Ba2PdO4 (Cmmm)

This crystal was derived from Mg2PdO4 (Cmmm; itself a constructed crystal) by replacing Mg by Ba.

How was it computed?
Structure relaxed by HSE06 in the program VASP. Also run on that structure: SCAN (GPAW). Relaxed separately: r2SCAN (VASP) and the machine-learned potential MACE-MPA-0.

Computing times, on virtual CPUs of a shared Intel Xeon server
Method | k-points | One run
HSE06 (VASP) | 3×3×5 | not given
r2SCAN (VASP) | 5×5×8 | not given
SCAN (GPAW) | 5×5×8 | 8 min on 6 CPUs
HSE12s (VASP) | 3×3×5 | not given
MACE-MPA-0 | n/a | under 1 s on 1 CPU
PBEsol+DMFT (w2dynamics) | 10×6×6 | not given
One run is the wall time to compute the 7-atom cell from scratch, at fixed geometry with those k-points, plus any analysis of its bands, orbitals and charges, which differs between methods. Semilocal runs correct the energies, forces and stresses of HSE06 (VASP) for a coarse k-mesh, and a single run's time leaves them out. DMFT's k-points and times are for primitive cells, which can have fewer atoms, and one run covers its bands and all the iterations of its loop.

The HSE06 k-mesh is coarse, which can put its gap about 0.05 eV off.

Where are the atoms?
{"space_group": "Cmmm (No. 65)", "abc_angstrom": [7.969, 9.985, 3.363], "angles": [90, 90, 90], "sites": [["O", "4g", 0.3446, 0, 0], ["O", "4j", 0, 0.2945, 0.5], ["Ba", "4e", 0.25, 0.25, 0], ["Pd", "2c", 0, 0.5, 0.5]]}

Ba has 6 O at 2.61 to 2.64 Å; Pd has 6 O at 2.05 to 2.09 Å.

What does the calculation predict?
Property | Method and value
Band gap (eV) | HSE06 gives 1.71, r2SCAN gives 0.35, SCAN gives 0.59
Formation energy (eV/atom) | HSE06 gives −1.673, r2SCAN gives −1.856, MACE-MPA-0 gives −1.766
Volume per atom (Å³) | HSE06 gives 19.11, r2SCAN gives 19.44, MACE-MPA-0 gives 20.22
Bulk modulus (GPa) | MACE-MPA-0 gives 70
Harmonic-mean hole mass (m_e) | r2SCAN gives 1.18
Shear modulus (GPa) | MACE-MPA-0 gives 32
Debye temperature from elasticity (K) | MACE-MPA-0 gives 303
Highest TO phonon at Γ (cm⁻¹) | MACE-MPA-0 gives 442

In HSE06 the gap is indirect. Dynamical mean-field theory (PBEsol+DMFT in w2dynamics; U = 5.2 eV and J = 0.7 eV on Pd d; a static U of 8 eV on O p) describes the paramagnet at 600 K. Such results depend on U and J, and a gap is typically 0.6 eV off. The paramagnet is an insulator, whose states are 41% Pd d just below the gap and 51% just above. It has a gap of about 0.8 eV and no large unscreened d moment.

What is known of its stability?
At 0 K, PBEsol in the program Quantum ESPRESSO finds no imaginary vibration at the zone centre.